Relaxed surfaces of La2Au5Ge3 (Ibam)

Miller indices refer to the conventional cell with roughly a = 10.5 Å, b = 13.0 Å, c = 6.4 Å. A slab's termination, or an adsorbate's site, needn't be the most stable one. Unless it was free, the lattice is the bulk crystal's, which may come from another functional.

A (120) slab (40 Au, 24 Ge and 16 La atoms), relaxed in r2SCAN:
80
Lattice="6.3593 0 0 0 24.4356 0 0 0 25.3543" pbc="T T F"
Ge 0 15.233 7.848
Ge 0 21.255 7.764
Au 0 2.962 8.276
Au 0 9.413 8.303
Ge 1.891 11.148 8.294
Ge 4.468 11.148 8.294
Au 1.737 16.897 8.493
Au 4.623 16.897 8.493
La 3.18 20.087 8.646
Au 1.709 22.932 8.575
Au 4.65 22.932 8.575
Au 1.721 5.055 8.737
Au 4.639 5.055 8.737
Au 0 12.91 8.736
La 3.18 14.094 8.748
Ge 0 0.556 8.811
La 3.18 1.885 8.842
La 3.18 8.086 8.788
Ge 0 7.004 8.989
Au 0 19.144 9.131
Au 3.18 10.931 10.596
Ge 3.18 23.298 10.675
Ge 3.18 4.822 10.858
Au 3.18 17.191 10.88
Au 1.384 0.647 11.118
Au 4.975 0.647 11.118
La 0 3.748 11.34
Au 1.458 6.784 11.298
Au 4.901 6.784 11.298
Au 1.427 12.973 11.325
Au 4.932 12.973 11.325
La 0 15.985 11.282
Ge 1.537 19.105 11.262
Ge 4.822 19.105 11.262
La 0 9.843 11.441
La 0 22.001 11.459
Au 3.18 21.066 11.773
Ge 3.18 8.794 11.868
Ge 3.18 14.862 11.856
Au 3.18 2.608 12.061
Au 0 18.822 13.293
Ge 0 6.568 13.498
Ge 0 12.636 13.487
Au 0 0.364 13.581
La 3.18 11.587 13.913
La 3.18 23.865 13.895
Au 1.753 8.457 14.029
Au 4.607 8.457 14.029
La 3.18 17.682 14.014
Ge 1.642 2.325 14.093
Ge 4.717 2.325 14.093
La 3.18 5.445 14.072
Au 1.721 14.646 14.056
Au 4.638 14.646 14.056
Au 1.795 20.783 14.237
Au 4.564 20.783 14.237
Au 0 4.239 14.475
Ge 0 16.608 14.496
Ge 0 22.567 14.679
Au 0 10.499 14.759
Au 3.18 2.286 16.223
Ge 3.18 14.426 16.366
La 0 19.545 16.512
Ge 3.18 20.874 16.543
La 0 7.336 16.607
Au 3.18 8.521 16.618
La 0 13.344 16.566
Au 1.459 16.375 16.617
Au 4.9 16.375 16.617
La 0 1.343 16.709
Au 1.47 22.934 16.78
Au 4.889 22.934 16.78
Au 1.443 4.533 16.861
Au 4.916 4.533 16.861
Ge 1.288 10.282 17.061
Ge 5.071 10.282 17.061
Au 3.18 12.017 17.051
Au 3.18 18.468 17.078
Ge 3.18 6.197 17.506
Ge 3.18 0.175 17.59

A (120) slab with O added as an adsorbate (40 Au, 24 Ge, 16 La and 1 O atoms), relaxed in r2SCAN with the first 40 atoms held:
81
Lattice="6.3593 0 0 0 24.4356 0 0 0 25.3543" pbc="T T F"
Ge 0 21.255 6.514
Ge 0 15.233 6.598
Au 0 2.962 7.026
Ge 1.891 11.148 7.044
Ge 4.468 11.148 7.044
Au 0 9.413 7.053
Au 1.737 16.897 7.243
Au 4.623 16.897 7.243
Au 1.709 22.932 7.325
Au 4.65 22.932 7.325
La 3.18 20.087 7.396
Au 1.721 5.055 7.487
Au 4.639 5.055 7.487
La 3.18 8.086 7.538
Au 0 12.91 7.486
La 3.18 14.094 7.498
Ge 0 0.556 7.561
La 3.18 1.885 7.592
Ge 0 7.004 7.739
Au 0 19.144 7.881
Au 3.18 10.931 9.346
Ge 3.18 23.298 9.425
Ge 3.18 4.822 9.608
Au 3.18 17.191 9.63
Au 1.384 0.647 9.868
Au 4.975 0.647 9.868
Au 1.458 6.784 10.048
Au 4.901 6.784 10.048
La 0 15.985 10.032
Ge 1.537 19.105 10.012
Ge 4.822 19.105 10.012
La 0 3.748 10.09
Au 1.427 12.973 10.075
Au 4.932 12.973 10.075
La 0 9.843 10.191
La 0 22.001 10.209
Au 3.18 21.066 10.523
Ge 3.18 8.794 10.618
Ge 3.18 14.862 10.606
Au 3.18 2.608 10.811
Au 6.314 18.81 12.051
Ge 0.007 6.564 12.231
Ge 6.343 12.641 12.241
Au 0.027 0.324 12.336
La 3.174 11.584 12.664
La 3.205 23.886 12.676
Ge 1.658 2.314 12.824
Ge 4.758 2.317 12.816
La 3.194 5.453 12.815
Au 1.755 8.467 12.776
Au 4.608 8.451 12.767
Au 1.72 14.621 12.798
Au 4.633 14.684 12.788
La 3.147 17.685 12.76
Au 1.661 20.885 12.859
Au 4.389 20.724 13.134
Au 0.028 4.241 13.231
Ge 6.342 16.601 13.253
Au 6.35 10.49 13.521
Ge 6.241 22.545 13.504
Au 3.245 2.355 14.959
Ge 3.196 14.416 15.118
La 0.013 7.368 15.333
La 6.299 13.281 15.33
Au 3.217 8.513 15.354
Au 1.329 16.107 15.438
Au 4.893 16.371 15.401
La 6.279 19.654 15.42
La 0.142 1.473 15.452
Ge 3.189 20.759 15.513
Au 1.638 22.911 15.451
Au 1.487 4.618 15.597
Au 4.949 4.582 15.612
Au 5.039 23.337 15.643
Ge 1.261 10.239 15.849
Ge 5.054 10.311 15.843
Au 3.093 12.007 15.799
Au 2.943 18.276 15.82
Ge 3.225 6.224 16.347
Ge 3.129 0.29 16.417
O 4.741 20.678 16.493

A (120) slab with O added as an adsorbate (40 Au, 24 Ge, 16 La and 1 O atoms), relaxed in r2SCAN with the first 40 atoms held:
81
Lattice="6.3593 0 0 0 24.4356 0 0 0 25.3543" pbc="T T F"
Ge 0 21.255 6.514
Ge 0 15.233 6.598
Au 0 2.962 7.026
Ge 1.891 11.148 7.044
Ge 4.468 11.148 7.044
Au 0 9.413 7.053
Au 1.737 16.897 7.243
Au 4.623 16.897 7.243
Au 1.709 22.932 7.325
Au 4.65 22.932 7.325
La 3.18 20.087 7.396
Au 1.721 5.055 7.487
Au 4.639 5.055 7.487
La 3.18 8.086 7.538
Au 0 12.91 7.486
La 3.18 14.094 7.498
Ge 0 0.556 7.561
La 3.18 1.885 7.592
Ge 0 7.004 7.739
Au 0 19.144 7.881
Au 3.18 10.931 9.346
Ge 3.18 23.298 9.425
Ge 3.18 4.822 9.608
Au 3.18 17.191 9.63
Au 1.384 0.647 9.868
Au 4.975 0.647 9.868
Au 1.458 6.784 10.048
Au 4.901 6.784 10.048
La 0 15.985 10.032
Ge 1.537 19.105 10.012
Ge 4.822 19.105 10.012
La 0 3.748 10.09
Au 1.427 12.973 10.075
Au 4.932 12.973 10.075
La 0 9.843 10.191
La 0 22.001 10.209
Au 3.18 21.066 10.523
Ge 3.18 8.794 10.618
Ge 3.18 14.862 10.606
Au 3.18 2.608 10.811
Au 0 18.81 12.043
Ge 0 6.636 12.23
Ge 0 12.668 12.239
Au 0 0.395 12.34
La 3.18 11.61 12.658
La 3.18 23.898 12.654
Ge 1.586 2.387 12.823
Ge 4.774 2.387 12.823
Au 1.762 8.492 12.776
Au 4.598 8.492 12.776
Au 1.734 14.663 12.801
Au 4.625 14.663 12.801
La 3.18 17.698 12.764
La 3.18 5.423 12.891
Au 1.784 20.788 12.97
Au 4.575 20.788 12.97
Ge 0 16.586 13.222
Au 0 4.349 13.265
Ge 0 22.587 13.42
Au 0 10.523 13.513
Au 3.18 2.176 14.865
Ge 3.18 14.47 15.112
Ge 3.18 20.786 15.242
La 0 7.446 15.312
Au 3.18 8.619 15.345
La 0 13.363 15.32
La 0 19.518 15.258
Au 1.427 16.368 15.391
Au 4.933 16.368 15.391
Au 1.492 22.817 15.527
Au 4.868 22.817 15.527
La 0 1.349 15.638
Au 1.493 4.624 15.736
Au 4.866 4.624 15.736
Ge 1.268 10.351 15.842
Ge 5.091 10.351 15.842
Au 3.18 12.062 15.799
Au 3.18 18.411 15.867
Ge 3.18 6.286 16.183
Ge 3.18 0.099 16.296
O 0 3.211 16.565

A (120) slab with O added as an adsorbate (40 Au, 24 Ge, 16 La and 1 O atoms), relaxed in r2SCAN with the first 40 atoms held:
81
Lattice="6.3593 0 0 0 24.4356 0 0 0 25.3543" pbc="T T F"
Ge 0 21.255 6.514
Ge 0 15.233 6.598
Au 0 2.962 7.026
Ge 1.891 11.148 7.044
Ge 4.468 11.148 7.044
Au 0 9.413 7.053
Au 1.737 16.897 7.243
Au 4.623 16.897 7.243
Au 1.709 22.932 7.325
Au 4.65 22.932 7.325
La 3.18 20.087 7.396
Au 1.721 5.055 7.487
Au 4.639 5.055 7.487
La 3.18 8.086 7.538
Au 0 12.91 7.486
La 3.18 14.094 7.498
Ge 0 0.556 7.561
La 3.18 1.885 7.592
Ge 0 7.004 7.739
Au 0 19.144 7.881
Au 3.18 10.931 9.346
Ge 3.18 23.298 9.425
Ge 3.18 4.822 9.608
Au 3.18 17.191 9.63
Au 1.384 0.647 9.868
Au 4.975 0.647 9.868
Au 1.458 6.784 10.048
Au 4.901 6.784 10.048
La 0 15.985 10.032
Ge 1.537 19.105 10.012
Ge 4.822 19.105 10.012
La 0 3.748 10.09
Au 1.427 12.973 10.075
Au 4.932 12.973 10.075
La 0 9.843 10.191
La 0 22.001 10.209
Au 3.18 21.066 10.523
Ge 3.18 8.794 10.618
Ge 3.18 14.862 10.606
Au 3.18 2.608 10.811
Au 0 18.743 12.025
Ge 0 6.582 12.233
Ge 0 12.63 12.235
Au 0 0.437 12.289
La 3.18 11.577 12.664
Ge 1.644 2.361 12.837
Ge 4.715 2.361 12.837
La 3.18 5.467 12.828
Au 1.753 8.469 12.774
Au 4.606 8.469 12.774
Au 1.727 14.633 12.794
Au 4.633 14.633 12.794
La 3.18 17.697 12.784
La 3.18 23.845 12.777
Au 1.704 20.794 12.954
Au 4.656 20.794 12.954
Au 0 4.275 13.246
Ge 0 16.548 13.246
Ge 0 22.67 13.401
Au 0 10.495 13.524
Au 3.18 2.296 14.967
Ge 3.18 20.747 15.04
Ge 3.18 14.421 15.068
La 0 7.353 15.342
La 0 13.316 15.316
La 0 1.357 15.402
Au 3.18 8.491 15.351
Au 1.427 16.308 15.421
Au 4.932 16.308 15.421
Au 1.449 4.544 15.624
Au 4.91 4.544 15.624
La 0 19.686 15.638
Au 1.527 22.914 15.577
Au 4.833 22.914 15.577
Ge 1.292 10.278 15.833
Ge 5.067 10.278 15.833
Au 3.18 12.028 15.807
Au 3.18 18.394 15.853
Ge 3.18 0.174 16.306
Ge 3.18 6.187 16.325
O 0 21.423 16.646

A (120) slab (40 Au, 24 Ge and 16 La atoms), relaxed in r2SCAN with the first 40 atoms held:
80
Lattice="6.3593 0 0 0 24.4356 0 0 0 25.3543" pbc="T T F"
Ge 0 21.255 6.514
Ge 0 15.233 6.598
Au 0 2.962 7.026
Ge 1.891 11.148 7.044
Ge 4.468 11.148 7.044
Au 0 9.413 7.053
Au 1.737 16.897 7.243
Au 4.623 16.897 7.243
Au 1.709 22.932 7.325
Au 4.65 22.932 7.325
La 3.18 20.087 7.396
Au 1.721 5.055 7.487
Au 4.639 5.055 7.487
La 3.18 8.086 7.538
Au 0 12.91 7.486
La 3.18 14.094 7.498
Ge 0 0.556 7.561
La 3.18 1.885 7.592
Ge 0 7.004 7.739
Au 0 19.144 7.881
Au 3.18 10.931 9.346
Ge 3.18 23.298 9.425
Ge 3.18 4.822 9.608
Au 3.18 17.191 9.63
Au 1.384 0.647 9.868
Au 4.975 0.647 9.868
Au 1.458 6.784 10.048
Au 4.901 6.784 10.048
La 0 15.985 10.032
Ge 1.537 19.105 10.012
Ge 4.822 19.105 10.012
La 0 3.748 10.09
Au 1.427 12.973 10.075
Au 4.932 12.973 10.075
La 0 9.843 10.191
La 0 22.001 10.209
Au 3.18 21.066 10.523
Ge 3.18 8.794 10.618
Ge 3.18 14.862 10.606
Au 3.18 2.608 10.811
Au 6.358 18.825 12.047
Ge 0.012 6.594 12.236
Ge 0 12.668 12.24
Au 6.358 0.378 12.333
La 3.18 23.886 12.645
La 3.181 11.603 12.66
Ge 1.641 2.344 12.839
Ge 4.723 2.349 12.84
La 3.181 5.46 12.81
Au 1.759 8.503 12.793
Au 4.61 8.473 12.773
Au 1.732 14.669 12.807
Au 4.634 14.665 12.798
La 3.18 17.71 12.763
Au 1.796 20.798 12.981
Au 4.572 20.81 12.981
Au 0.005 4.268 13.217
Ge 6.357 16.602 13.245
Ge 0.009 22.585 13.437
Au 6.354 10.528 13.516
Au 3.182 2.312 14.967
Ge 3.18 14.461 15.105
La 0.018 7.366 15.344
La 6.337 13.388 15.312
La 0 19.55 15.252
Ge 3.174 20.911 15.271
Au 3.252 8.577 15.376
Au 1.461 16.417 15.374
Au 4.898 16.417 15.378
La 0.002 1.39 15.454
Au 4.886 22.964 15.534
Au 1.441 4.567 15.611
Au 4.92 4.576 15.601
Au 1.468 22.969 15.551
Ge 1.265 10.266 15.835
Ge 5.069 10.388 15.831
Au 3.08 12.055 15.796
Au 3.182 18.511 15.832
Ge 3.18 6.241 16.23
Ge 3.182 0.213 16.344

A (120) slab with O2H added as an adsorbate (40 Au, 24 Ge, 1 H, 16 La and 2 O atoms), relaxed in r2SCAN with the first 40 atoms held:
83
Lattice="6.3593 0 0 0 24.4356 0 0 0 25.3543" pbc="T T F"
Ge 0 21.255 6.514
Ge 0 15.233 6.598
Au 0 2.962 7.026
Ge 1.891 11.148 7.044
Ge 4.468 11.148 7.044
Au 0 9.413 7.053
Au 1.737 16.897 7.243
Au 4.623 16.897 7.243
Au 1.709 22.932 7.325
Au 4.65 22.932 7.325
La 3.18 20.087 7.396
Au 1.721 5.055 7.487
Au 4.639 5.055 7.487
La 3.18 8.086 7.538
Au 0 12.91 7.486
La 3.18 14.094 7.498
Ge 0 0.556 7.561
La 3.18 1.885 7.592
Ge 0 7.004 7.739
Au 0 19.144 7.881
Au 3.18 10.931 9.346
Ge 3.18 23.298 9.425
Ge 3.18 4.822 9.608
Au 3.18 17.191 9.63
Au 1.384 0.647 9.868
Au 4.975 0.647 9.868
Au 1.458 6.784 10.048
Au 4.901 6.784 10.048
La 0 15.985 10.032
Ge 1.537 19.105 10.012
Ge 4.822 19.105 10.012
La 0 3.748 10.09
Au 1.427 12.973 10.075
Au 4.932 12.973 10.075
La 0 9.843 10.191
La 0 22.001 10.209
Au 3.18 21.066 10.523
Ge 3.18 8.794 10.618
Ge 3.18 14.862 10.606
Au 3.18 2.608 10.811
Au 0.002 18.772 12.029
Ge -0.001 6.58 12.23
Ge 0.002 12.628 12.235
Au 6.356 0.386 12.32
La 3.174 23.9 12.62
La 3.181 11.577 12.657
Ge 1.635 2.348 12.838
Ge 4.72 2.352 12.839
La 3.18 5.458 12.819
Au 1.756 8.463 12.776
Au 4.604 8.465 12.778
Au 1.727 14.631 12.794
Au 4.636 14.632 12.793
La 3.182 17.688 12.77
Au 1.742 20.762 13.004
Au 4.613 20.765 12.977
Au 0.001 4.266 13.232
Ge 0.005 16.561 13.232
Au 0.001 10.491 13.524
Ge 6.357 22.608 13.465
Au 3.176 2.332 14.966
Ge 3.18 14.4 15.08
Ge 3.2 20.739 15.129
La 6.359 7.351 15.336
La 0.006 13.309 15.317
La 6.354 1.365 15.42
Au 3.175 8.501 15.361
Au 1.442 16.307 15.392
Au 4.935 16.284 15.394
Au 1.639 23.005 15.422
Au 4.704 22.998 15.41
Au 1.443 4.57 15.615
Au 4.913 4.57 15.613
La 0.013 19.5 15.57
Ge 1.287 10.28 15.839
Ge 5.08 10.27 15.841
Au 3.191 12.003 15.799
Au 3.206 18.369 15.849
Ge 3.179 6.201 16.328
Ge 3.18 0.304 16.441
O 0.079 20.928 17.27
O 0.585 19.734 17.965
H 1.511 19.972 18.127

A (101) slab with O added as an adsorbate (20 Au, 12 Ge, 8 La and 1 O atoms), relaxed in r2SCAN with the first 22 atoms held:
41
Lattice="8.8672 0 0 -0.5152 8.8522 0 0 0 25.137" pbc="T T F"
Ge 0.99 3.173 6.426
Ge 5.102 4.593 6.857
Au 5.249 7.095 6.925
Au 7.431 3.15 7.078
Au 0.586 0.88 7.441
La 3.921 1.759 7.445
La 8.24 6.192 7.4
Au 2.534 7.46 7.395
Ge 6.932 0.357 7.739
Au 2.458 4.682 7.813
Au 6.052 4.168 9.281
Ge 1.446 8.672 9.352
La 4.442 7.126 9.923
Au 6.108 1.462 9.963
La 0.355 2.795 10.003
Ge 3.606 3.822 9.963
Au 1.104 6.182 9.963
Au 7.782 8.248 9.963
Au 3.403 1.36 10.645
Ge 7.506 5.697 10.574
Au 2.669 5.075 11.992
Ge 7.433 0.739 12.063
Au 4.932 0.144 12.541
La 5.702 3.566 12.603
Au 6.696 7.001 12.7
La 1.064 8.174 12.667
Ge 2.46 2.57 12.764
Au -0.046 4.997 12.751
Ge 4.155 6.563 13.304
Au 0.066 2.232 13.457
Au 3.878 1.667 14.69
Ge 7.88 6.126 14.919
La 6.634 0.149 15.236
Au 5.318 5.471 15.294
Au 3.031 7.758 15.257
La 2.046 4.559 15.357
Au 7.292 3.418 15.473
Au 0.379 8.156 15.724
Ge 0.305 1.785 16.072
Ge 4.973 3.148 16.356
O 1.445 2.986 16.706

A (101) slab (20 Au, 12 Ge and 8 La atoms), relaxed in r2SCAN with the first 22 atoms held:
40
Lattice="8.8672 0 0 -0.5152 8.8522 0 0 0 25.137" pbc="T T F"
Ge 0.99 3.173 6.426
Ge 5.102 4.593 6.857
Au 5.249 7.095 6.925
Au 7.431 3.15 7.078
Au 0.586 0.88 7.441
La 3.921 1.759 7.445
La 8.24 6.192 7.4
Au 2.534 7.46 7.395
Ge 6.932 0.357 7.739
Au 2.458 4.682 7.813
Au 6.052 4.168 9.281
Ge 1.446 8.672 9.352
La 4.442 7.126 9.923
Au 6.108 1.462 9.963
La 0.355 2.795 10.003
Ge 3.606 3.822 9.963
Au 1.104 6.182 9.963
Au 7.782 8.248 9.963
Au 3.403 1.36 10.645
Ge 7.506 5.697 10.574
Au 2.669 5.075 11.992
Ge 7.433 0.739 12.063
La 1.076 8.148 12.633
La 5.798 3.622 12.682
Au 4.907 0.399 12.753
Ge 2.657 2.558 12.799
Au -0.018 4.992 12.75
Au 6.776 7.008 12.77
Au 0.202 2.198 13.244
Ge 4.19 6.677 13.173
Au 3.712 1.776 15.041
Ge 7.891 5.967 15.01
La 6.757 0.208 15.249
La 2.144 4.679 15.193
Au 3.104 7.805 15.199
Au 5.194 5.614 15.292
Au 7.77 3.207 15.509
Ge 1.12 1.675 15.695
Au 0.388 8.005 15.667
Ge 5.359 3.271 16.184
